Relaxed structures: Pnnm PtO2(010) on F-43m GaP(110)

3 cells of PtO2(010) on 2 of GaP(110), with [101] along [001]; the film is strained by −0.5% and −1.4% in the plane and +1.3% along its normal. The learned potential PET-MAD placed the film on the substrate, for up to three pairs of terminations. DFT then relaxed up to 6 Å on each side of the interface, with the rest of the substrate held and the rest of the film rigid, and the same atoms of each slab alone.

The strained slab of Pnnm PtO2(010) alone (60 O and 30 Pt atoms), relaxed in r2SCAN+rVV10:
90
Lattice="0 5.4344 0 -7.6854 0 0 0 0 35.84" pbc="T T F"
O -7.066 1.46 6.516
O -1.942 3.271 6.516
O -4.504 5.083 6.516
Pt -5.991 0.269 7.634
Pt -0.867 2.08 7.634
Pt -3.429 3.892 7.634
O -7.581 0.734 8.762
O -5.008 1.645 8.768
O -2.458 2.546 8.762
O -7.571 3.456 8.769
O -5.02 4.356 8.761
O -2.448 5.267 8.769
Pt -3.385 1.225 9.911
Pt -5.947 3.036 9.91
Pt -0.823 4.848 9.91
O -1.754 0.812 11.004
O -4.315 2.625 11.003
O -6.877 4.436 11.003
O -6.877 1.72 11.109
O -1.752 3.532 11.109
O -4.314 5.343 11.109
Pt -5.955 0.306 12.193
Pt -0.832 2.118 12.193
Pt -3.393 3.929 12.193
O -7.587 0.715 13.288
O -2.464 2.527 13.288
O -5.025 4.338 13.288
O -5.028 1.622 13.373
O -7.589 3.433 13.373
O -2.466 5.245 13.373
Pt -3.393 1.21 14.476
Pt -5.955 3.022 14.476
Pt -0.831 4.833 14.476
O -1.755 0.802 15.577
O -4.317 2.613 15.577
O -6.879 4.425 15.577
O -6.879 1.707 15.667
O -1.755 3.518 15.667
O -4.317 5.33 15.667
Pt -5.952 0.304 16.769
Pt -0.829 2.115 16.769
Pt -3.391 3.927 16.769
O -7.587 0.715 17.873
O -2.464 2.527 17.873
O -5.025 4.338 17.873
O -5.028 1.622 17.958
O -7.589 3.433 17.958
O -2.466 5.245 17.958
Pt -3.393 1.21 19.062
Pt -5.955 3.022 19.062
Pt -0.831 4.833 19.062
O -1.755 0.802 20.163
O -4.317 2.613 20.163
O -6.879 4.425 20.163
O -6.879 1.707 20.253
O -1.755 3.518 20.253
O -4.317 5.33 20.253
Pt -5.952 0.304 21.355
Pt -0.829 2.115 21.355
Pt -3.391 3.927 21.355
O -7.587 0.715 22.459
O -5.028 1.622 22.544
O -2.464 2.527 22.459
O -7.589 3.433 22.544
O -5.025 4.338 22.459
O -2.466 5.245 22.544
Pt -3.393 1.21 23.647
Pt -5.955 3.022 23.647
Pt -0.831 4.833 23.647
O -1.753 0.811 24.74
O -4.315 2.622 24.74
O -6.877 4.434 24.74
O -6.885 1.709 24.821
O -1.761 3.52 24.821
O -4.323 5.332 24.821
Pt -5.954 0.308 25.924
Pt -0.831 2.12 25.924
Pt -3.393 3.931 25.924
O -5.026 1.631 27.046
O -7.588 3.442 27.046
O -2.464 5.254 27.046
O -7.561 0.752 27.111
O -2.438 2.564 27.111
O -5 4.375 27.111
Pt -3.425 1.179 28.163
Pt -5.987 2.991 28.163
Pt -0.864 4.802 28.163
O -1.903 0.608 29.271
O -4.465 2.42 29.271
O -7.027 4.231 29.271
